Relaxed crystal structures

Ag2SnTe3 (P-3m1), relaxed in r2SCAN+rVV10:
{"group": "P-3m1", "cell": {"a": 4.192, "c": 10.344}, "sites": [["Sn", "1a", 0, 0, 0], ["Te", "2d", "1/3", "2/3", 0.178], ["Ag", "2d", "2/3", "1/3", 0.3433], ["Te", "1b", 0, 0, 0.5]]}

Ag3Sn2Te5 (R-3m), relaxed in r2SCAN+rVV10:
{"group": "R-3m", "cell": {"a": 4.216, "c": 51.897}, "sites": [["Ag", "3a", 0, 0, 0], ["Te", "6c", 0, 0, 0.3016], ["Sn", "6c", 0, 0, 0.4008], ["Te", "6c", 0, 0, 0.1025], ["Ag", "6c", 0, 0, 0.1974], ["Te", "3b", 0, 0, 0.5]]}

AuSnTe3 (R3m), relaxed in r2SCAN+rVV10:
{"group": "R3m", "cell": {"a": 4.227, "c": 26.922}, "sites": [["Te", "3a", 0, 0, 0], ["Au", "3a", 0, 0, 0.3912], ["Te", "3a", 0, 0, 0.7763], ["Te", "3a", 0, 0, 0.1968], ["Sn", "3a", 0, 0, 0.5931]]}

AgSnTe3 (R3m), relaxed in r2SCAN+rVV10:
{"group": "R3m", "cell": {"a": 4.262, "c": 26.663}, "sites": [["Te", "3a", 0, 0, 0], ["Ag", "3a", 0, 0, 0.3933], ["Te", "3a", 0, 0, 0.78], ["Te", "3a", 0, 0, 0.1981], ["Sn", "3a", 0, 0, 0.595]]}

AgSnTe2 (Pmmn), relaxed in r2SCAN+rVV10:
{"group": "Pmmn", "origin": 2, "cell": {"a": 4.25, "b": 6.053, "c": 8.499}, "sites": [["Ag", "2a", 0.25, 0.25, 0.1285], ["Sn", "2a", 0.25, 0.25, 0.6348], ["Te", "2b", 0.25, 0.75, 0.1146], ["Te", "2b", 0.25, 0.75, 0.6307]]}

Ag2SnTe3 (C2/m), relaxed in r2SCAN+rVV10:
{"group": "C2/m", "cell": {"a": 7.268, "b": 12.62, "c": 7.277, "beta": 109.72}, "sites": [["Sn", "4g", 0, 0.1645, 0], ["Ag", "2b", 0, 0.5, 0], ["Ag", "2c", 0, 0, 0.5], ["Ag", "4h", 0, 0.6767, 0.5], ["Te", "4i", 0.2544, 0, 0.269], ["Te", "8j", 0.2442, 0.337, 0.2514]]}

Ag2SnTe3 (Immm), relaxed in r2SCAN+rVV10:
{"group": "Immm", "cell": {"a": 4.203, "b": 12.61, "c": 5.931}, "sites": [["Sn", "2a", 0, 0, 0], ["Ag", "4g", 0, 0.3384, 0], ["Te", "2c", 0.5, 0.5, 0], ["Te", "4h", 0, 0.3262, 0.5]]}

Ag2SnTe3 (Fddd), relaxed in r2SCAN+rVV10:
{"group": "Fddd", "origin": 2, "cell": {"a": 8.362, "b": 11.905, "c": 25.222}, "sites": [["Sn", "16g", 0.125, 0.125, 0.7083], ["Ag", "16g", 0.125, 0.125, 0.0387], ["Ag", "16g", 0.125, 0.125, 0.8716], ["Te", "16e", 0.8866, 0.125, 0.125], ["Te", "32h", 0.6192, 0.3769, 0.0429]]}

Ag2SnTe3 (P-3m1), relaxed in r2SCAN+rVV10:
{"group": "P-3m1", "cell": {"a": 4.248, "c": 11.648}, "sites": [["Sn", "1a", 0, 0, 0], ["Te", "2d", "1/3", "2/3", 0.1464], ["Ag", "2d", "1/3", "2/3", 0.3805], ["Te", "1b", 0, 0, 0.5]]}
